Relaxed structures: Zr3Ti3Ge2P

In Zr3Ti3Ge2P, every P atom was replaced by As or Sb. Each began in the structure of Zr3Ti3Ge2P, and the atoms and the lattice relaxed within its symmetry.

Zr3Ti3Ge2P (P-62m), relaxed in vdW-DF3-opt2 (Quantum ESPRESSO):
{"group": "P-62m", "cell": {"a": 6.952, "c": 3.712}, "sites": [["Ge", "2d", "1/3", "2/3", 0.5], ["P", "1a", 0, 0, 0], ["Ti", "3g", 0, 0.2414, 0.5], ["Zr", "3f", 0, 0.5995, 0]]}

Zr3Ti3Ge2P (P-62m), relaxed in HISS (our DFT code):
{"group": "P-62m", "cell": {"a": 6.91, "c": 3.743}, "sites": [["Ge", "2d", "1/3", "2/3", 0.5], ["P", "1a", 0, 0, 0], ["Ti", "3g", 0, 0.2364, 0.5], ["Zr", "3f", 0, 0.6006, 0]]}

Zr3Ti3Ge2As (P-62m), relaxed in PBEsol (our DFT code):
{"group": "P-62m", "cell": {"a": 6.995, "c": 3.711}, "sites": [["As", "1a", 0, 0, 0], ["Ge", "2d", "1/3", "2/3", 0.5], ["Ti", "3g", 0, 0.2491, 0.5], ["Zr", "3f", 0, 0.5951, 0]]}

Zr3Ti3Ge2As (P-62m), relaxed in vdW-DF3-opt2 (Quantum ESPRESSO):
{"group": "P-62m", "cell": {"a": 7.013, "c": 3.73}, "sites": [["As", "1a", 0, 0, 0], ["Ge", "2d", "1/3", "2/3", 0.5], ["Ti", "3g", 0, 0.2493, 0.5], ["Zr", "3f", 0, 0.5947, 0]]}

Zr3Ti3Ge2As (P-62m), relaxed in HSE06 (our DFT code):
{"group": "P-62m", "cell": {"a": 6.987, "c": 3.781}, "sites": [["As", "1a", 0, 0, 0], ["Ge", "2d", "1/3", "2/3", 0.5], ["Ti", "3g", 0, 0.2447, 0.5], ["Zr", "3f", 0, 0.5954, 0]]}

Zr3Ti3Ge2Sb (P-62m), relaxed in PBEsol (our DFT code):
{"group": "P-62m", "cell": {"a": 7.125, "c": 3.775}, "sites": [["Ge", "2d", "1/3", "2/3", 0.5], ["Sb", "1a", 0, 0, 0], ["Ti", "3g", 0, 0.2642, 0.5], ["Zr", "3f", 0, 0.5872, 0]]}

Zr3Ti3Ge2Sb (P-62m), relaxed in vdW-DF3-opt2 (Quantum ESPRESSO):
{"group": "P-62m", "cell": {"a": 7.145, "c": 3.796}, "sites": [["Ge", "2d", "1/3", "2/3", 0.5], ["Sb", "1a", 0, 0, 0], ["Ti", "3g", 0, 0.2646, 0.5], ["Zr", "3f", 0, 0.5868, 0]]}

Zr3Ti3Ge2Sb (P-62m), relaxed in r2SCAN+SOC (our DFT code):
{"group": "P-62m", "cell": {"a": 7.164, "c": 3.836}, "sites": [["Ge", "2d", "1/3", "2/3", 0.5], ["Sb", "1a", 0, 0, 0], ["Ti", "3g", 0, 0.2626, 0.5], ["Zr", "3f", 0, 0.5871, 0]]}

Zr3Ti3Ge2Sb (P-62m), relaxed in HSE06 (our DFT code):
{"group": "P-62m", "cell": {"a": 7.114, "c": 3.849}, "sites": [["Ge", "2d", "1/3", "2/3", 0.5], ["Sb", "1a", 0, 0, 0], ["Ti", "3g", 0, 0.2599, 0.5], ["Zr", "3f", 0, 0.5872, 0]]}

Zr3Ti3Ge2Sb (P-62m), relaxed in HISS (our DFT code):
{"group": "P-62m", "cell": {"a": 7.069, "c": 3.87}, "sites": [["Ge", "2d", "1/3", "2/3", 0.5], ["Sb", "1a", 0, 0, 0], ["Ti", "3g", 0, 0.2575, 0.5], ["Zr", "3f", 0, 0.587, 0]]}
